Relaxed crystal structures

MgPtTeO6 (P-31c), relaxed in r2SCAN:
{"group": "P-31c", "cell": {"a": 5.127, "c": 8.96}, "sites": [["Mg", "2b", 0, 0, 0], ["Pt", "2c", "1/3", "2/3", 0.25], ["Te", "2d", "2/3", "1/3", 0.25], ["O", "12i", 0.0099, 0.3539, 0.6326]]}

Mg2PtO4 (P4122), relaxed in r2SCAN:
{"group": "P4_122", "cell": {"a": 6.025, "c": 8.532}, "sites": [["Pt", "4a", 0, 0.2562, 0], ["Mg", "4b", 0.5, 0.2613, 0], ["Mg", "4c", 0.2484, 0.2484, 0.375], ["O", "8d", 0.247, 0.0221, 0.9869], ["O", "8d", 0.2429, 0.4845, 0.9926]]}

MgTe2O5 (P42/nbc), relaxed in r2SCAN:
{"group": "P4_2/nbc", "origin": 2, "cell": {"a": 8.625, "c": 12.8}, "sites": [["Mg", "4a", 0.25, 0.25, 0], ["Mg", "4c", 0.25, 0.25, 0.25], ["Te", "16k", 0.4586, 0.5681, 0.3827], ["O", "16k", 0.1699, 0.3916, 0.3636], ["O", "16k", 0.4714, 0.3752, 0.453], ["O", "8j", 0.4426, 0.4426, 0.25]]}

MgPt3O6 (Cmmm), relaxed in r2SCAN:
{"group": "Cmmm", "cell": {"a": 7.094, "b": 9.909, "c": 3.187}, "sites": [["Pt", "2a", 0, 0, 0], ["Mg", "2b", 0.5, 0, 0], ["Pt", "4f", 0.25, 0.25, 0.5], ["O", "4j", 0, 0.3518, 0.5], ["O", "8p", 0.2129, 0.1273, 0]]}

MgPtTeO6 (P6322), relaxed in r2SCAN:
{"group": "P6_322", "cell": {"a": 5.083, "c": 9.59}, "sites": [["Mg", "2a", 0, 0, 0], ["Pt", "2c", "1/3", "2/3", 0.25], ["Te", "2d", "2/3", "1/3", 0.25], ["O", "12i", 0.0103, 0.3544, 0.6385]]}

Mg2Pt3O8 (P4332), relaxed in r2SCAN:
{"group": "P4_332", "cell": {"a": 8.54}, "sites": [["Mg", "8c", 0.0025, 0.0025, 0.0025], ["Pt", "12d", 0.125, 0.3729, 0.8771], ["O", "8c", 0.3857, 0.3857, 0.3857], ["O", "24e", 0.1092, 0.1319, 0.3897]]}

Mg2Pt3O8 (R-3m), relaxed in B3LYP:
{"group": "R-3m", "cell": {"a": 6.063, "c": 14.7}, "sites": [["Mg", "6c", 0, 0, 0.3534], ["Pt", "9d", 0.5, 0, 0.5], ["O", "6c", 0, 0, 0.0998], ["O", "18h", 0.1517, 0.8483, 0.2452]]}

Mg3TeO6 (Pna21), relaxed in r2SCAN:
{"group": "Pna2_1", "cell": {"a": 5.278, "b": 8.844, "c": 9.477}, "sites": [["Mg", "4a", 0.6855, 0.8355, 0], ["Mg", "4a", 0.1851, 0.3471, 0.7849], ["Mg", "4a", 0.7976, 0.6462, 0.6851], ["Te", "4a", 0.6818, 0.4856, 1.0005], ["O", "4a", 0.3352, 0.8484, 0.8915], ["O", "4a", 0.0248, 0.4853, 0.6225], ["O", "4a", 0.4454, 0.6616, 0.6274], ["O", "4a", 0.5407, 0.6559, 0.116], ["O", "4a", 0.8335, 0.3437, 0.8763], ["O", "4a", 0.3692, 0.4961, 0.9037]]}

Mg3TeO6 (C2/c), relaxed in r2SCAN:
{"group": "C2/c", "cell": {"a": 9.74, "b": 8.935, "c": 5.319, "beta": 96.63}, "sites": [["Te", "4e", 0, 0.2381, 0.25], ["Mg", "4e", 0, 0.5861, 0.25], ["Mg", "8f", 0.1875, 0.9022, 0.2969], ["O", "8f", 0.1091, 0.4023, 0.1243], ["O", "8f", 0.1025, 0.252, 0.5755], ["O", "8f", 0.1255, 0.094, 0.1381]]}

Mg3TeO6 (C2/c), relaxed in r2SCAN:
{"group": "C2/c", "cell": {"a": 14.791, "b": 8.789, "c": 10.277, "beta": 94.45}, "sites": [["Te", "4b", 0, 0.5, 0.5], ["Te", "8f", 0.6622, 0.5028, 0.3004], ["Mg", "4e", 0.5, 0.8149, 0.25], ["Mg", "8f", 0.8551, 0.6506, 0.2344], ["Mg", "8f", 0.5218, 0.3455, 0.0435], ["Mg", "8f", 0.6674, 0.7018, 0.0552], ["Mg", "8f", 0.7984, 0.6406, 0.573], ["O", "8f", 0.929, 0.6651, 0.5648], ["O", "8f", 0.5957, 0.6605, 0.2077], ["O", "8f", 0.6002, 0.348, 0.2006], ["O", "8f", 0.7481, 0.4753, 0.6652], ["O", "8f", 0.9296, 0.4935, 0.3375], ["O", "8f", 0.5838, 0.4898, 0.4421], ["O", "8f", 0.9244, 0.3382, 0.5623], ["O", "8f", 0.7416, 0.6506, 0.3924], ["O", "8f", 0.728, 0.3367, 0.3856]]}

Mg2PtO4 (Imma), relaxed in B3LYP:
{"group": "Imma", "cell": {"a": 5.968, "b": 6.153, "c": 8.584}, "sites": [["Mg", "4e", 0, 0.25, 0.1422], ["Pt", "4b", 0, 0, 0.5], ["Mg", "4d", 0.25, 0.25, 0.75], ["O", "8h", 0, 0.9804, 0.2628], ["O", "8i", 0.2251, 0.25, 0.5022]]}

Mg2PtO4 (I-42d), relaxed in r2SCAN:
{"group": "I-42d", "cell": {"a": 8.531, "c": 17.033}, "sites": [["Mg", "4a", 0, 0, 0], ["Mg", "4b", 0, 0, 0.5], ["Mg", "8d", 0.2517, 0.25, 0.125], ["Mg", "16e", 0.1256, 0.1199, 0.3149], ["Pt", "16e", 0.1273, 0.8751, 0.1886], ["O", "16e", 0.1376, 0.1329, 0.9321], ["O", "16e", 0.1328, 0.1379, 0.4345], ["O", "16e", 0.3799, 0.3826, 0.1938], ["O", "16e", 0.1127, 0.1123, 0.1915]]}
